Relaxed crystal structures

YBi2Cu2O4Se2 (I4/mmm), relaxed in r2SCAN+rVV10:
{"group": "I4/mmm", "cell": {"a": 3.854, "c": 24.592}, "sites": [["Y", "2a", 0, 0, 0], ["Bi", "4e", 0, 0, 0.3986], ["Cu", "4d", 0, 0.5, 0.25], ["O", "8g", 0, 0.5, 0.056], ["Se", "4e", 0, 0, 0.1891]]}

CsBiMgSe3 (P21/m), relaxed in r2SCAN+rVV10:
{"group": "P2_1/m", "cell": {"a": 9.718, "b": 4.305, "c": 10.254, "beta": 109.22}, "sites": [["Cs", "2e", 0.209, 0.25, 0.2427], ["Bi", "2e", 0.6662, 0.25, 0.1252], ["Mg", "2e", 0.0889, 0.25, 0.6124], ["Se", "2e", 0.1249, 0.25, 0.8704], ["Se", "2e", 0.5342, 0.25, 0.8424], ["Se", "2e", 0.8123, 0.25, 0.4644]]}

CsBiMgSe3 (P21/m), relaxed in r2SCANh:
{"group": "P2_1/m", "cell": {"a": 9.878, "b": 4.319, "c": 10.367, "beta": 108.99}, "sites": [["Cs", "2e", 0.2022, 0.25, 0.2365], ["Bi", "2e", 0.6624, 0.25, 0.1268], ["Mg", "2e", 0.0897, 0.25, 0.6095], ["Se", "2e", 0.1335, 0.25, 0.8669], ["Se", "2e", 0.5402, 0.25, 0.8496], ["Se", "2e", 0.8167, 0.25, 0.4692]]}

CsBiMgSe3 (Cmcm), relaxed in r2SCANh:
{"group": "Cmcm", "cell": {"a": 4.311, "b": 16.153, "c": 11.316}, "sites": [["Cs", "4c", 0, 0.7395, 0.25], ["Bi", "4a", 0, 0, 0], ["Mg", "4c", 0, 0.4624, 0.25], ["Se", "8f", 0, 0.3808, 0.0577], ["Se", "4c", 0, 0.0551, 0.25]]}

Bi7Se10 (R3), no spin, relaxed in r2SCAN+rVV10:
{"group": "R3", "cell": {"a": 10.923, "c": 29.205}, "sites": [["Bi", "3a", 0, 0, 0.3997], ["Bi", "9b", 0.2881, 0.8578, 0.3978], ["Bi", "9b", 0.7133, 0.1426, 0.3985], ["Bi", "3a", 0, 0, 0.5988], ["Bi", "9b", 0.2832, 0.8553, 0.5984], ["Bi", "9b", 0.7114, 0.1561, 0.5994], ["Se", "3a", 0, 0, -0.0008], ["Se", "9b", 0.2866, 0.857, -0.0015], ["Se", "9b", 0.7093, 0.139, -0.0018], ["Se", "9b", 0.2819, 0.8578, 0.2133], ["Se", "9b", 0.7181, 0.142, 0.2132], ["Se", "3a", 0, 0, 0.7846], ["Se", "9b", 0.2847, 0.854, 0.7854], ["Se", "9b", 0.7157, 0.1428, 0.7852]]}

Pb4Bi2Se7 (R-3m), relaxed in r2SCAN+rVV10:
{"group": "R-3m", "cell": {"a": 4.262, "c": 71.974}, "sites": [["Pb", "6c", 0, 0, 0.0758], ["Pb", "6c", 0, 0, 0.3081], ["Bi", "6c", 0, 0, 0.4605], ["Se", "3a", 0, 0, 0], ["Se", "6c", 0, 0, 0.1478], ["Se", "6c", 0, 0, 0.2325], ["Se", "6c", 0, 0, 0.3837]]}
